Relaxed structures: Li3TlTe3

Biaxial strain was applied to Li3TlTe3 in the (111) plane. Positive strain is tensile. Indices refer to the conventional cell of the ordered crystal (Pm-3m). The atoms and the rest of the lattice relaxed, so that the only stress is the imposed one.

Li3TlTe3 (Pm-3m), -0.5% biaxial strain in the (111) plane, relaxed in PBE:
{"group": "R-3m", "cell": {"a": 8.478, "c": 10.506}, "sites": [["Li", "9d", 0, 0.5, 0.5], ["Te", "9e", 0, 0.5, 0], ["Tl", "3b", 0, 0, 0.5]]}

Li3TlTe3 (Pm-3m), +0.5% biaxial strain in the (111) plane, relaxed in PBE:
{"group": "R-3m", "cell": {"a": 8.564, "c": 10.366}, "sites": [["Li", "9d", 0, 0.5, 0.5], ["Te", "9e", 0, 0.5, 0], ["Tl", "3b", 0, 0, 0.5]]}

Li3TlTe3 (Pm-3m), +1% biaxial strain in the (111) plane, relaxed in PBE:
{"group": "R-3m", "cell": {"a": 8.606, "c": 10.296}, "sites": [["Li", "9d", 0, 0.5, 0.5], ["Te", "9e", 0, 0.5, 0], ["Tl", "3b", 0, 0, 0.5]]}

Li3TlTe3 (Pm-3m), +1% biaxial strain in the (111) plane, other dimensions held, relaxed in PBE:
{"group": "R-3m", "cell": {"a": 8.606, "c": 10.436}, "sites": [["Li", "9d", 0, 0.5, 0.5], ["Te", "9e", 0, 0.5, 0], ["Tl", "3b", 0, 0, 0.5]]}
